Relaxed point defects in HgGa4SAs4 (Cm)

Each is one defect in a periodic cell, named by the atoms that it adds and removes. Nearby atoms may have rearranged, and its site needn't be the most stable one. Unless it was free, the lattice is the bulk crystal's, which may come from another functional.

As in place of one Hg atom (As21Ga20Hg4S5, charge +1), loosely relaxed in r2SCAN:
50
Lattice="-4.8431 0 8.6498 -6.6991 10.0407 -0.0243 -6.6991 -10.0407 -0.0243" pbc="T T T"
As -13.343 0.049 0.089
S -12.762 -2.048 1.397
S -5.997 -3.994 1.522
S -5.918 -0.002 1.503
S -6.004 3.974 1.517
S -12.644 2.285 1.645
Ga -10.372 -1.985 1.711
Ga -3.688 -3.998 1.793
Ga -3.583 0.016 1.766
Ga -10.339 2.055 1.772
Ga -3.691 4.021 1.773
As -9.653 -8.019 2.997
As -9.687 -4.001 2.95
As -9.679 0.011 2.957
As -9.636 4.05 2.979
As -9.671 8.046 2.989
Ga -7.255 -4.028 3.48
Ga -13.958 -1.977 3.471
Ga -7.228 0.012 3.46
Ga -7.227 4.066 3.496
Ga -13.946 2.073 3.558
As -13.293 -3.979 4.737
As -6.648 -2.015 4.728
As -6.649 2.026 4.742
As -13.364 0.018 4.768
As -13.317 4.055 4.814
Ga -10.858 -3.994 5.112
Ga -10.894 0.002 5.111
Ga -4.24 2.021 5.14
Ga -10.855 3.993 5.111
Ga -10.939 7.982 5.099
As -10.28 -6.026 6.337
As -10.26 6.002 6.338
As -10.247 -1.987 6.363
As -3.725 -0.057 6.443
As -10.239 1.973 6.37
Ga -7.936 -6.018 6.915
Ga -7.875 -2.052 6.852
Ga -14.697 -0.005 6.885
Ga -7.856 2.006 6.882
Ga -7.905 6.036 6.872
As -7.509 -4.023 8.24
As -14.172 -2.003 8.18
As -7.269 -0.062 8.186
As -14.213 2.001 8.197
As -7.492 4.021 8.218
Hg -11.683 5.778 8.445
Hg -11.655 -6.031 8.497
Hg -11.628 -2.072 8.524
Hg -11.671 1.872 8.502

As in place of one Ga atom (As21Ga19Hg5S5, charge +1, atomic moments summing to 0.6 μB), relaxed in r2SCAN:
50
Lattice="-4.8431 0 8.6498 -6.6991 10.0407 -0.0243 -6.6991 -10.0407 -0.0243" pbc="T T T"
S -6 -4.019 1.525
S -12.688 -2.046 1.491
S -5.988 -0.017 1.528
S -12.696 2.021 1.485
S -5.997 3.997 1.523
Ga -10.38 -6.005 1.745
Ga -3.682 -4.011 1.767
Ga -10.388 -1.994 1.798
Ga -3.665 0.013 1.768
Ga -10.4 2.032 1.808
As -9.667 -8.018 2.959
As -9.652 -4.011 2.974
As -9.652 0.016 2.973
As -9.656 4.039 2.983
As -9.671 8.039 2.959
Ga -13.958 -2.04 3.444
Ga -13.955 2.067 3.446
Ga -7.23 -3.99 3.506
Ga -7.229 0.018 3.504
Ga -7.231 4.024 3.503
As -13.276 0.007 4.601
As -13.318 -4.01 4.745
As -13.323 4.034 4.749
As -6.614 -1.984 4.78
As -6.613 2.013 4.779
Ga -10.867 -8 5.099
Ga -10.882 -4.001 5.105
Ga -10.861 0.011 5.109
Ga -10.888 4.028 5.11
Ga -10.87 8.02 5.101
As -10.266 -2 6.344
As -10.27 2.015 6.344
As -10.278 -6.011 6.351
As -3.616 0.005 6.418
As -10.28 6.022 6.355
Ga -7.926 -5.983 6.867
Ga -7.906 -1.996 6.886
As -14.591 0.027 6.873
Ga -7.908 2.026 6.884
Ga -7.925 6.007 6.859
As -7.477 -4.002 8.223
As -14.181 -2.058 8.246
As -7.487 0.014 8.213
As -7.486 4.028 8.223
As -14.168 2.099 8.275
Hg -11.647 -6.089 8.521
Hg -11.608 -2.082 8.523
Hg -11.599 1.888 8.53
Hg -11.641 5.91 8.527
Hg -4.968 -0.098 8.639

Hg in place of one S atom (As20Ga20Hg6S4, charge +2), relaxed in r2SCAN:
50
Lattice="-4.8431 0 8.6498 -6.6991 10.0407 -0.0243 -6.6991 -10.0407 -0.0243" pbc="T T T"
S -6 -3.996 1.53
S -12.706 -2.034 1.519
Hg -5.956 -0.001 1.497
S -12.709 1.999 1.519
S -5.992 3.976 1.516
Ga -10.371 -6.011 1.728
Ga -3.675 -3.998 1.759
Ga -10.389 -2.035 1.765
Ga -3.246 0.015 1.77
Ga -10.396 2.049 1.778
As -9.635 -7.986 2.986
As -9.67 -4.024 2.977
As -9.757 0.006 2.973
As -9.662 4.048 2.961
As -9.631 8.017 2.988
Ga -7.259 -4.013 3.497
Ga -13.908 -2.006 3.512
Ga -13.905 2.045 3.516
Ga -7.251 4.047 3.482
Ga -7.466 0.014 3.754
As -13.313 -4.017 4.757
As -6.632 -2.017 4.777
As -13.347 0.015 4.772
As -6.624 2.048 4.767
As -13.312 4.047 4.774
Ga -10.882 -8.03 5.112
Ga -10.886 -4.028 5.106
Ga -10.87 4.052 5.095
Ga -10.886 8.059 5.112
Ga -10.92 0.002 5.153
As -10.289 -6.025 6.346
As -10.254 -2.013 6.346
As -10.213 2.022 6.305
As -10.273 6.046 6.348
As -3.586 0.011 6.378
Ga -7.944 -6.001 6.88
Ga -7.902 -2.036 6.914
Ga -14.622 0.005 6.878
Ga -7.874 2.064 6.908
Ga -7.915 6.034 6.872
As -7.405 0.011 8.147
As -7.473 -4.025 8.232
As -14.215 -1.998 8.209
As -14.269 2.018 8.206
As -7.458 4.056 8.226
Hg -11.752 2.222 8.305
Hg -11.704 -2.255 8.42
Hg -11.618 -6.129 8.541
Hg -11.631 5.946 8.519
Hg -11.548 9.937 8.579

Hg in place of one S atom (As20Ga20Hg6S4, charge -2), loosely relaxed in r2SCAN:
50
Lattice="-4.8431 0 8.6498 -6.6991 10.0407 -0.0243 -6.6991 -10.0407 -0.0243" pbc="T T T"
Hg -6.784 1.583 0.076
S -5.986 -3.937 1.533
S -12.708 -2.056 1.516
S -12.73 2.066 1.51
S -5.967 4.028 1.531
Ga -3.43 -0.061 1.614
Ga -10.397 2.048 1.69
Ga -10.357 -6.003 1.755
Ga -10.407 -1.979 1.784
Hg -5.843 -0.25 1.768
Ga -10.335 6.064 1.774
As -9.632 -8.033 2.924
As -9.641 4.036 2.936
As -9.647 -3.991 2.973
As -9.89 0.046 3.027
As -9.534 8.038 2.98
Ga -7.223 -3.964 3.53
Ga -13.888 -2.032 3.55
Ga -7.523 -0.051 3.515
Ga -13.953 2.068 3.515
Ga -7.217 4.038 3.497
As -6.696 1.99 4.728
As -13.281 -4.017 4.801
As -6.679 -1.984 4.842
As -13.35 0.034 4.784
As -13.304 4.062 4.773
Ga -4.245 2.011 5.039
Ga -10.852 -3.985 5.12
Ga -4.21 -1.957 5.06
Ga -10.837 4.007 5.076
Ga -10.952 0.098 5.202
As -10.308 -6.03 6.292
As -3.559 0.032 6.296
As -10.297 6.06 6.296
As -10.215 -1.957 6.351
As -10.314 2.082 6.423
Ga -7.934 2.051 6.85
Ga -7.966 -6.009 6.878
Ga -14.646 0.092 6.855
Ga -7.951 6.057 6.892
Ga -7.836 -1.991 6.967
As -7.24 0.068 8.126
As -7.506 -4.024 8.24
As -14.269 -1.949 8.196
As -14.183 2.074 8.165
As -7.488 4.057 8.216
Hg -11.746 -2.132 8.366
Hg -11.634 -6.048 8.512
Hg -18.119 -0.074 8.53
Hg -11.649 5.855 8.487

Hg in place of one S atom (As20Ga20Hg6S4, charge -4), loosely relaxed in r2SCAN:
50
Lattice="-4.8431 0 8.6498 -6.6991 10.0407 -0.0243 -6.6991 -10.0407 -0.0243" pbc="T T T"
Hg -6.389 1.352 0.646
S -12.718 2.01 1.488
S -12.71 -2.035 1.577
Ga -3.798 0.146 1.636
S -5.933 4.158 1.595
S -5.877 -4.364 1.721
Hg -5.831 -1.348 1.676
Ga -10.37 1.994 1.667
Ga -10.329 -5.95 1.777
Ga -10.37 -1.942 1.77
Ga -10.282 6.015 1.862
As -9.56 -3.962 2.935
As -9.644 -7.985 2.958
As -9.736 0.052 3.003
As -9.593 3.961 2.979
As -9.582 8.118 2.963
Ga -7.212 0.201 3.201
Ga -13.938 2.042 3.487
Ga -7.192 4.048 3.549
Ga -7.157 -3.988 3.621
Ga -13.935 -2.03 3.575
As -13.252 -4.013 4.811
As -6.691 -1.895 4.834
As -13.307 0.036 4.761
As -6.65 2.05 4.811
As -13.316 3.997 4.828
Ga -10.923 -7.989 5.078
Ga -10.793 -4.014 5.063
Ga -4.215 -1.995 5.076
Ga -10.869 0.049 5.147
Ga -10.855 3.869 5.105
As -10.32 5.961 6.237
As -10.219 -6.024 6.341
As -10.308 -2.023 6.315
As -3.562 0.044 6.297
As -10.392 1.976 6.56
Ga -14.623 0.168 6.828
Ga -7.976 5.979 6.845
Ga -7.983 1.993 6.866
Ga -7.93 -2.013 6.956
Ga -14.571 3.941 6.966
As -14.711 -1.971 8.039
Hg -12.154 -1.874 8.205
As -7.358 0.032 8.211
As -7.511 4.016 8.219
As -7.497 -4.031 8.286
As -13.917 2.002 8.256
Hg -11.655 -6.012 8.474
Hg -11.622 5.943 8.468
Hg -11.521 9.938 8.512

Hg in place of one S atom (As20Ga20Hg6S4, charge +1, atomic moments summing to 0.6 μB), relaxed in r2SCAN:
50
Lattice="-4.8431 0 8.6498 -6.6991 10.0407 -0.0243 -6.6991 -10.0407 -0.0243" pbc="T T T"
S -5.987 -4.007 1.538
S -12.709 -2.057 1.526
S -12.713 2.017 1.52
S -5.982 3.991 1.533
Hg -5.953 0.011 1.563
Ga -3.38 0.005 1.663
Ga -10.356 6.047 1.748
Ga -10.354 -6.024 1.752
Ga -10.399 -2.032 1.785
Ga -10.407 2.039 1.798
As -9.628 -8.023 2.958
As -9.659 -4.024 2.99
As -9.837 0.003 3.023
As -9.651 4.043 2.97
As -9.624 8.041 2.96
Ga -7.241 -4.003 3.515
Ga -13.929 -2.01 3.516
Ga -13.924 2.046 3.514
Ga -7.236 4.039 3.509
Ga -7.497 0.021 3.616
As -13.309 -4.01 4.775
As -6.644 -1.988 4.758
As -13.358 0.015 4.781
As -6.64 2.023 4.759
As -13.308 4.041 4.782
Ga -10.878 -4.017 5.12
Ga -4.195 -1.972 5.1
Ga -4.192 1.999 5.099
Ga -10.861 4.046 5.107
Ga -10.958 0.004 5.186
As -10.291 -6.04 6.332
As -10.203 2.018 6.328
As -10.274 6.061 6.336
As -10.241 -2.005 6.369
As -3.562 0.01 6.351
Ga -7.946 -6.008 6.889
Ga -7.871 -2.008 6.898
Ga -14.623 0.006 6.876
Ga -7.846 2.041 6.904
Ga -7.919 6.041 6.89
As -7.294 0.01 8.127
As -7.484 -4.017 8.224
As -14.212 -1.991 8.228
As -14.27 2.014 8.223
As -7.472 4.049 8.229
Hg -11.749 2.226 8.325
Hg -11.696 -2.249 8.438
Hg -11.628 -6.124 8.526
Hg -11.641 5.941 8.507
Hg -11.469 9.932 8.573

Hg in place of one S atom (As20Ga20Hg6S4, charge -1, atomic moments summing to 0.6 μB), loosely relaxed in r2SCAN:
50
Lattice="-4.8431 0 8.6498 -6.6991 10.0407 -0.0243 -6.6991 -10.0407 -0.0243" pbc="T T T"
Hg -6.907 1.846 -0.007
S -5.97 -3.983 1.529
S -12.7 -2.06 1.52
S -12.747 2.055 1.519
Hg -5.858 -0.088 1.639
Ga -3.415 -0.102 1.615
S -5.976 4.036 1.553
Ga -10.431 2.038 1.742
Ga -10.355 -6.028 1.769
Ga -10.403 -2.005 1.797
Ga -10.327 6.044 1.764
As -9.643 -8.064 2.93
As -9.647 -4.014 2.985
As -9.901 0.032 3.038
As -9.648 4.021 2.965
As -9.535 8.016 2.977
Ga -7.22 -3.973 3.516
Ga -13.881 -2.025 3.544
Ga -7.527 0.055 3.455
Ga -13.964 2.067 3.519
Ga -7.224 4.045 3.524
As -6.664 -1.945 4.744
As -13.281 -4.01 4.808
As -13.352 0.034 4.783
As -6.688 2.008 4.758
As -13.303 4.059 4.777
Ga -10.852 -4.001 5.127
Ga -4.209 -1.975 5.056
Ga -4.228 1.997 5.06
Ga -10.848 4.009 5.117
Ga -10.964 0.069 5.212
As -10.292 -6.041 6.306
As -3.55 0.006 6.295
As -10.286 6.062 6.314
As -10.21 -1.972 6.353
As -10.288 2.044 6.437
Ga -7.947 -5.992 6.878
Ga -7.823 -1.972 6.9
Ga -14.637 0.039 6.854
Ga -7.905 2.036 6.895
Ga -7.936 6.06 6.903
As -7.217 0.038 8.127
As -7.493 -4.003 8.22
As -14.226 -1.963 8.227
As -14.289 2.05 8.176
As -7.497 4.056 8.228
Hg -11.701 -2.193 8.396
Hg -11.645 -6.082 8.502
Hg -18.1 -0.082 8.525
Hg -11.646 5.883 8.492

Hg in place of one S atom (As20Ga20Hg6S4, charge -3, atomic moments summing to 0.6 μB), loosely relaxed in r2SCAN:
50
Lattice="-4.8431 0 8.6498 -6.6991 10.0407 -0.0243 -6.6991 -10.0407 -0.0243" pbc="T T T"
Hg -6.393 1.432 0.722
S -12.719 2.018 1.504
S -12.702 -2.038 1.556
Ga -3.82 0.169 1.559
S -5.935 4.186 1.608
S -5.925 -4.291 1.66
Hg -5.874 -1.338 1.728
Ga -10.374 2.021 1.662
Ga -10.329 -5.968 1.772
Ga -10.385 -1.962 1.801
Ga -10.313 6.023 1.856
As -9.647 -8.008 2.945
As -9.6 8.134 2.934
As -9.572 -3.978 2.957
As -9.805 0.064 3.01
As -9.616 3.977 2.99
Ga -7.333 0.177 3.2
Ga -13.944 2.041 3.505
Ga -7.162 -3.992 3.611
Ga -13.948 -2.026 3.556
Ga -7.206 4.06 3.55
As -13.271 -4.003 4.824
As -6.672 -1.895 4.813
As -13.336 0.024 4.782
As -6.649 2.023 4.757
As -13.309 4.005 4.828
Ga -10.817 -4.041 5.079
Ga -4.204 -1.985 5.065
Ga -4.215 2.031 5.09
Ga -10.85 3.895 5.134
Ga -10.913 0.094 5.163
As -10.203 -2.001 6.239
As -10.236 -6.044 6.35
As -3.569 0.028 6.319
As -10.32 6.002 6.269
As -10.403 1.992 6.588
Ga -7.986 1.984 6.828
Ga -14.641 0.139 6.865
Ga -7.985 5.997 6.875
Ga -7.851 -2.015 6.962
Ga -14.58 3.935 6.956
As -14.482 -1.979 8.128
Hg -11.958 -1.981 8.066
As -7.333 0.044 8.182
As -7.526 4 8.203
As -7.506 -4.044 8.286
As -13.918 1.998 8.26
Hg -11.676 -6.084 8.486
Hg -11.642 5.913 8.476
Hg -11.505 9.941 8.548

Hg in place of one As atom (As19Ga20Hg6S5, charge +1), relaxed in r2SCAN:
50
Lattice="-4.8431 0 8.6498 -6.6991 10.0407 -0.0243 -6.6991 -10.0407 -0.0243" pbc="T T T"
Hg -13.025 -0.017 -0.012
S -6.017 -4.009 1.541
S -5.957 -0.047 1.531
S -12.69 2.071 1.538
S -5.977 4.027 1.466
S -12.745 -2.025 1.573
Ga -3.663 3.987 1.733
Ga -3.709 -4.012 1.828
Ga -10.389 -2.013 1.765
Ga -10.342 2.024 1.765
Ga -3.617 -0.201 1.854
As -9.647 -8.075 2.918
As -9.682 -4.032 2.96
As -9.685 -0.003 2.971
As -9.662 4.029 2.983
As -9.677 7.946 3.136
Ga -7.226 4.109 3.413
Ga -7.271 -4.029 3.499
Ga -7.251 0.035 3.463
Ga -13.969 2.036 3.509
Ga -13.957 -1.984 3.58
As -6.587 2.105 4.585
As -13.307 -4 4.78
As -6.658 -1.985 4.766
As -13.352 0.045 4.797
As -13.328 4.039 4.773
Ga -10.895 -7.963 5.033
Ga -10.864 -4.012 5.117
Ga -10.895 0.057 5.111
Ga -10.885 4.023 5.124
Ga -10.944 7.98 5.203
As -3.628 0.041 6.31
As -10.206 2.022 6.336
As -10.241 -6.009 6.352
As -10.326 -1.947 6.395
As -10.282 6.002 6.401
Ga -7.778 2.071 6.666
Ga -7.993 -2.219 6.776
Ga -7.897 -6.029 6.904
Ga -14.646 0.037 6.902
Ga -7.916 6.049 6.905
As -14.228 -1.982 8.205
Hg -7.506 0.106 8.174
As -14.144 2.022 8.221
As -7.488 4.015 8.176
As -7.497 -4.015 8.278
Hg -11.668 -6.028 8.498
Hg -11.586 1.89 8.499
Hg -11.652 5.932 8.54
Hg -11.697 -2.042 8.594

Hg in place of one As atom (As19Ga20Hg6S5, charge +3), relaxed in r2SCAN:
50
Lattice="-4.8431 0 8.6498 -6.6991 10.0407 -0.0243 -6.6991 -10.0407 -0.0243" pbc="T T T"
Hg -12.959 -0.065 -0.044
S -6.004 -4.034 1.503
S -12.707 -2.049 1.541
S -5.988 0.001 1.541
S -12.706 2.018 1.522
S -6.01 4.01 1.506
Ga -3.708 -4.024 1.768
Ga -10.362 -2.007 1.756
Ga -10.361 2.037 1.755
Ga -3.722 4.06 1.764
Ga -3.801 0.023 2.15
As -9.634 -7.951 2.972
As -9.666 -4.006 2.969
As -9.687 0.013 2.955
As -9.662 4.036 2.973
As -9.648 7.997 2.989
Ga -7.25 -4.061 3.459
Ga -13.93 -1.977 3.526
Ga -7.292 0.011 3.496
Ga -13.923 2.011 3.517
Ga -7.245 4.087 3.473
As -6.615 -2.018 4.707
As -6.622 2.035 4.71
As -13.309 -3.988 4.764
As -13.33 0.016 4.783
As -13.306 4.022 4.755
Ga -10.908 -7.966 5.102
Ga -10.872 -4 5.102
Ga -10.878 0.012 5.088
Ga -10.872 4.028 5.111
Ga -10.907 7.975 5.137
As -10.234 -5.991 6.337
As -3.592 0.013 6.278
As -10.296 -1.962 6.391
As -10.325 1.986 6.387
As -10.257 6.007 6.374
Ga -7.968 -2.332 6.668
Ga -7.993 2.366 6.684
Ga -14.585 3.99 6.847
Ga -14.593 -3.98 6.864
Ga -14.616 0.012 6.882
As -7.462 -4.048 8.243
As -14.196 -1.99 8.203
Hg -7.462 -0.06 8.236
As -14.203 2.01 8.202
As -7.424 4.075 8.275
Hg -11.573 -6.087 8.502
Hg -11.619 5.933 8.528
Hg -11.678 -2.111 8.563
Hg -11.684 1.945 8.576

Hg in place of one As atom (As19Ga20Hg6S5, charge -1), relaxed in r2SCAN:
50
Lattice="-4.8431 0 8.6498 -6.6991 10.0407 -0.0243 -6.6991 -10.0407 -0.0243" pbc="T T T"
S -6 -4.044 1.482
S -12.725 -2.014 1.521
S -12.738 1.899 1.486
S -5.968 3.999 1.52
S -6.131 -0.013 1.63
Ga -10.349 -6.031 1.752
Ga -3.686 -4.011 1.766
Ga -10.418 -1.978 1.766
Ga -10.434 2.031 1.755
Ga -3.796 -0.073 1.897
As -9.673 -8.035 2.992
As -9.695 -3.986 2.98
As -9.75 0.028 3.013
As -9.684 4.045 2.979
As -9.64 7.991 3.007
Ga -7.272 -3.993 3.431
Ga -13.921 -1.969 3.508
Ga -13.94 2.02 3.47
Ga -7.227 4.104 3.473
Ga -7.355 0.047 3.558
As -6.687 -5.981 4.74
As -6.61 -2.015 4.686
As -6.623 2.104 4.68
As -13.284 -3.952 4.798
As -13.349 0.03 4.816
Ga -10.903 -7.97 5.097
Ga -10.965 4.124 5.086
Ga -10.859 8.08 5.083
Ga -10.811 -3.927 5.187
Ga -10.899 0.069 5.175
As -10.309 2.146 6.299
As -10.305 -5.993 6.385
As -3.64 0.056 6.388
As -10.294 6.084 6.368
As -10.08 -1.877 6.458
Ga -7.905 2.181 6.717
Ga -7.946 -6.093 6.873
Ga -14.623 -3.946 6.888
Ga -7.606 -2.096 6.922
Ga -14.686 0.029 6.906
Hg -5.44 -0.878 8.039
As -7.483 -4.137 8.224
As -14.193 -1.956 8.223
Hg -8.007 0.261 8.219
As -14.171 1.998 8.227
As -7.491 4.084 8.207
Hg -11.638 -2.057 8.499
Hg -11.597 1.881 8.517
Hg -11.663 -6.228 8.573
Hg -11.631 5.85 8.56

Hg in place of one As atom (As19Ga20Hg6S5, charge -3), relaxed in r2SCAN:
50
Lattice="-4.8431 0 8.6498 -6.6991 10.0407 -0.0243 -6.6991 -10.0407 -0.0243" pbc="T T T"
S -5.869 -0.019 1.515
S -12.79 2.074 1.461
S -6.141 7.928 1.478
S -5.959 -4.032 1.563
S -5.97 4.021 1.553
Ga -10.477 -1.952 1.732
Ga -3.599 0.018 1.747
Ga -10.34 -6.034 1.781
Ga -10.433 1.939 1.769
Ga -10.329 6.057 1.789
As -9.665 -4.014 2.924
Hg -9.564 -0.034 2.945
As -9.649 4.022 2.92
As -9.655 -8.039 2.99
As -9.656 8.072 2.994
Ga -7.244 -3.976 3.508
Ga -13.945 -1.981 3.489
Ga -7.192 0.036 3.477
Ga -13.943 2.02 3.482
Ga -7.239 4.013 3.513
As -13.296 -4.014 4.718
As -13.302 4.042 4.726
As -6.579 -1.99 4.796
As -13.337 0.018 4.777
As -6.561 2.038 4.806
Ga -10.862 -7.985 5.146
Ga -10.843 -3.968 5.089
Ga -10.866 0.049 5.051
Ga -10.849 4.006 5.066
Ga -10.88 8.033 5.138
As -10.224 -5.976 6.347
As -10.244 6.003 6.318
As -10.281 -10.026 6.368
As -10.317 -1.965 6.389
As -10.302 2.031 6.401
Ga -14.559 4.009 6.847
Ga -7.885 6.027 6.84
Ga -7.935 -1.994 6.87
Ga -14.617 0.004 6.87
Ga -7.925 2.03 6.869
As -7.5 -4.002 8.216
As -14.236 -2.05 8.167
As -7.453 0.016 8.19
As -14.197 2.031 8.188
As -7.508 4.032 8.213
Hg -11.664 -6.064 8.482
Hg -11.656 5.868 8.464
Hg -11.682 -2.122 8.565
Hg -4.914 -0.09 8.588
Hg -11.649 1.913 8.589

Hg in place of one As atom (As19Ga20Hg6S5, charge +2, atomic moments summing to 0.6 μB), relaxed in r2SCAN:
50
Lattice="-4.8431 0 8.6498 -6.6991 10.0407 -0.0243 -6.6991 -10.0407 -0.0243" pbc="T T T"
Hg -12.996 -0.048 -0.03
S -6.008 -4.022 1.52
S -5.972 -0.018 1.535
S -12.699 2.042 1.528
S -5.993 4.015 1.491
S -12.725 -2.039 1.559
Ga -3.704 -4.016 1.792
Ga -10.374 -2.007 1.76
Ga -10.352 2.031 1.762
Ga -3.692 4.027 1.753
Ga -3.702 -0.072 1.979
As -9.643 -8.009 2.951
As -9.671 -4.015 2.965
As -9.682 0.006 2.965
As -9.66 4.034 2.975
As -9.664 7.972 3.06
Ga -7.234 4.093 3.449
Ga -7.258 -4.048 3.476
Ga -7.267 0.024 3.482
Ga -13.946 2.025 3.512
Ga -13.948 -1.982 3.552
As -6.633 -2.003 4.731
As -6.607 2.069 4.655
As -13.308 -3.994 4.771
As -13.343 0.029 4.788
As -13.314 4.03 4.765
Ga -10.904 -7.965 5.07
Ga -10.868 -4.003 5.109
Ga -10.889 0.031 5.099
Ga -10.874 4.026 5.115
Ga -10.922 7.974 5.166
As -10.242 -5.998 6.346
As -3.61 0.024 6.292
As -10.306 -1.954 6.394
As -10.271 2.003 6.359
As -10.268 6.003 6.389
Ga -7.972 -2.267 6.717
Ga -7.886 2.18 6.702
Ga -7.894 -6.037 6.885
Ga -14.602 -3.991 6.871
Ga -14.629 0.022 6.892
As -14.208 -1.989 8.205
Hg -7.509 0.053 8.206
As -14.178 2.018 8.212
As -7.461 4.04 8.227
As -7.476 -4.025 8.256
Hg -11.627 -6.06 8.501
Hg -11.64 1.918 8.535
Hg -11.632 5.929 8.538
Hg -11.682 -2.078 8.58

Hg in place of one As atom (As19Ga20Hg6S5, charge -2, atomic moments summing to 0.6 μB), loosely relaxed in r2SCAN:
50
Lattice="-4.8431 0 8.6498 -6.6991 10.0407 -0.0243 -6.6991 -10.0407 -0.0243" pbc="T T T"
S -5.976 -4.023 1.535
S -5.867 0.001 1.501
S -12.77 2.078 1.459
S -5.981 3.998 1.536
S -6.149 7.933 1.502
Ga -3.595 0.024 1.748
Ga -10.36 -6.042 1.769
Ga -10.414 1.999 1.751
Ga -10.347 6.076 1.764
Ga -10.544 -2.001 1.852
Hg -9.536 0.012 2.924
As -9.644 4.06 2.912
As -9.642 -8.031 2.984
As -9.669 -4.041 2.956
As -9.678 8.071 2.994
Ga -7.236 -3.966 3.498
Ga -13.981 -1.997 3.5
Ga -7.151 0.051 3.477
Ga -13.932 2.038 3.47
Ga -7.237 4.024 3.513
As -13.299 4.054 4.722
As -13.31 -4.003 4.76
As -6.573 -1.983 4.784
As -13.376 0.013 4.767
As -6.536 2.05 4.797
Ga -10.942 -0.081 5.046
Ga -10.845 4.012 5.05
Ga -10.837 -7.994 5.141
Ga -10.858 -4.007 5.111
Ga -10.88 8.017 5.148
As -16.969 0.005 6.342
As -10.265 1.972 6.273
As -10.235 5.995 6.339
As -10.223 -5.999 6.366
As -10.303 -2.012 6.403
Ga -7.906 2.018 6.844
Ga -7.857 -6.001 6.867
Ga -14.591 -3.988 6.88
Ga -7.911 -1.981 6.863
Ga -14.618 0.022 6.902
As -7.49 -3.984 8.21
As -7.442 0.023 8.19
As -14.167 2.059 8.178
As -7.528 4.021 8.211
As -14.253 -1.995 8.264
Hg -11.685 -6.086 8.483
Hg -11.611 1.882 8.49
Hg -11.656 5.858 8.471
Hg -11.703 -2.102 8.571
Hg -4.902 -0.066 8.586

Hg in place of one Ga atom (As20Ga19Hg6S5, charge -1), loosely relaxed in r2SCAN:
50
Lattice="-4.8431 0 8.6498 -6.6991 10.0407 -0.0243 -6.6991 -10.0407 -0.0243" pbc="T T T"
S -5.899 -0.021 1.383
S -5.991 -4.024 1.541
S -12.743 -2.053 1.491
S -12.738 2.032 1.49
S -5.99 4.006 1.543
Ga -10.425 -1.996 1.729
Ga -3.651 0.015 1.71
Ga -10.419 2.023 1.736
Ga -10.371 -5.999 1.779
Ga -10.371 6.028 1.775
As -9.825 0.009 2.924
As -9.672 -8.029 2.97
As -9.658 -3.987 2.97
As -9.655 4.017 2.971
As -9.671 8.054 2.966
Ga -7.23 -4.039 3.525
Ga -13.958 -1.979 3.488
Ga -13.958 2.013 3.485
Ga -7.228 4.068 3.528
Hg -7.322 0.006 3.605
As -13.313 -3.967 4.758
As -13.351 0.016 4.766
As -13.317 3.995 4.761
As -6.576 -2.131 4.85
As -6.583 2.15 4.85
Ga -10.875 -7.985 5.126
Ga -10.869 -3.986 5.107
Ga -10.915 0.017 5.086
Ga -10.873 4.017 5.104
Ga -10.871 8.016 5.123
As -10.253 -1.986 6.335
As -10.253 2.011 6.331
As -10.236 -5.99 6.357
As -3.575 0.01 6.359
As -10.235 6.01 6.354
Ga -7.89 -6.004 6.907
Ga -14.587 -3.998 6.881
Ga -7.89 -2.018 6.9
Ga -14.63 0.019 6.876
Ga -7.893 2.058 6.9
As -14.169 -1.99 8.203
As -7.435 0.018 8.185
As -14.171 2.023 8.205
As -7.482 -4.01 8.255
As -7.489 4.046 8.256
Hg -11.645 -6.083 8.502
Hg -11.607 -2.059 8.522
Hg -4.906 -0.099 8.546
Hg -11.616 1.873 8.508
Hg -11.639 5.894 8.504

Ga in place of one S atom (As20Ga21Hg5S4, charge +1), relaxed in r2SCAN:
50
Lattice="-4.8431 0 8.6498 -6.6991 10.0407 -0.0243 -6.6991 -10.0407 -0.0243" pbc="T T T"
S -5.991 -3.974 1.529
S -12.704 -2.066 1.529
S -12.712 2.026 1.521
S -5.988 3.971 1.533
Ga -5.966 -0.04 1.613
Ga -3.54 -0.005 1.601
Ga -10.359 -6.032 1.761
Ga -10.4 -2.029 1.799
Ga -10.412 2.031 1.809
Ga -10.354 6.049 1.751
As -9.65 -8.045 2.942
As -9.636 8.059 2.943
As -9.658 -4.025 3.006
As -9.835 0.005 3.037
As -9.65 4.041 2.973
Ga -7.232 -4.001 3.519
Ga -13.941 -1.994 3.509
Ga -7.467 0.034 3.496
Ga -13.94 2.032 3.503
Ga -7.233 4.038 3.516
As -6.634 -1.967 4.73
As -6.631 2.015 4.744
As -13.308 -3.999 4.772
As -13.355 0.019 4.79
As -13.307 4.033 4.777
Ga -10.878 -4.03 5.141
Ga -4.189 -1.972 5.089
Ga -4.189 1.992 5.092
Ga -10.851 4.042 5.123
Ga -10.962 -0.004 5.183
As -10.281 -6.053 6.344
As -10.188 2.001 6.333
As -10.262 6.069 6.347
As -10.232 -1.995 6.384
As -3.568 0.006 6.352
Ga -7.929 -6.005 6.894
Ga -7.851 -1.986 6.879
Ga -14.637 0 6.871
Ga -7.823 2.016 6.895
Ga -7.895 6.034 6.897
As -7.274 0.009 8.147
As -7.486 -4.006 8.216
As -14.205 -1.981 8.244
As -14.275 2.004 8.23
As -7.474 4.039 8.231
Hg -11.743 2.153 8.333
Hg -11.631 -6.105 8.531
Hg -11.669 -2.099 8.486
Hg -11.646 5.936 8.505
Hg -11.458 9.933 8.584
